Relaxed crystal structures

Ba2FeInO5 (Imma), relaxed in r2SCAN+U:
{"group": "Imma", "cell": {"a": 5.956, "b": 15.682, "c": 6.125}, "sites": [["Ba", "8h", 0, 0.1183, 0.5043], ["Fe", "4e", 0, 0.25, 0.0614], ["In", "4a", 0, 0, 0], ["O", "4c", 0.25, 0.25, 0.25], ["O", "8g", 0.25, 0.0124, 0.25], ["O", "8h", 0, 0.1436, 0.9293]]}

CsFe2AuO5 (Pmma), relaxed in r2SCAN+U:
{"group": "Pmma", "cell": {"a": 6.054, "b": 7.863, "c": 6.401}, "sites": [["Cs", "2e", 0.25, 0, 0.1907], ["Fe", "4k", 0.25, 0.2272, 0.6458], ["Au", "2b", 0, 0.5, 0], ["O", "2e", 0.25, 0, 0.7257], ["O", "4h", 0, 0.2709, 0.5], ["O", "4k", 0.25, 0.3387, 0.9303]]}

CsBiFe2O5 (Pmc21), relaxed in r2SCAN+U:
{"group": "Pmc2_1", "cell": {"a": 7.933, "b": 6.114, "c": 5.785}, "sites": [["Cs", "2b", 0.5, 0.6785, 0.25], ["Bi", "2a", 0, 0.3329, 0.8022], ["Fe", "4c", 0.2661, 0.1563, 0.2451], ["O", "2b", 0.5, 0.1861, 0.2454], ["O", "4c", 0.2002, 0.9377, 0.0376], ["O", "4c", 0.1692, 0.4195, 0.1218]]}

CsFeTiO4 (Pmma), relaxed in r2SCAN+U:
{"group": "Pmma", "cell": {"a": 6.036, "b": 5.865, "c": 8.555}, "sites": [["Cs", "2e", 0.25, 0, 0.6755], ["Fe", "2e", 0.25, 0, 0.117], ["Ti", "2f", 0.25, 0.5, 0.374], ["O", "2a", 0, 0, 0], ["O", "2d", 0, 0.5, 0.5], ["O", "4k", 0.25, 0.2435, 0.2636]]}

BaFe2PdO5 (Pmma), relaxed in r2SCAN+U:
{"group": "Pmma", "cell": {"a": 5.953, "b": 7.802, "c": 6.114}, "sites": [["Ba", "2e", 0.25, 0, 0.2217], ["Fe", "4k", 0.25, 0.2287, 0.6796], ["Pd", "2b", 0, 0.5, 0], ["O", "2e", 0.25, 0, 0.7908], ["O", "4h", 0, 0.2206, 0.5], ["O", "4k", 0.25, 0.3274, 0.9618]]}

CsBiFe2O5 (P2/c), relaxed in PBE+U:
{"group": "P2/c", "cell": {"a": 7.931, "b": 6.269, "c": 5.908, "beta": 94}, "sites": [["Cs", "2f", 0.5, 0.6759, 0.25], ["Bi", "2e", 0, 0.6588, 0.25], ["Fe", "4g", 0.2643, 0.1504, 0.2309], ["O", "2f", 0.5, 0.1915, 0.25], ["O", "4g", 0.205, 0.932, 0.0202], ["O", "4g", 0.1571, 0.4056, 0.1025]]}
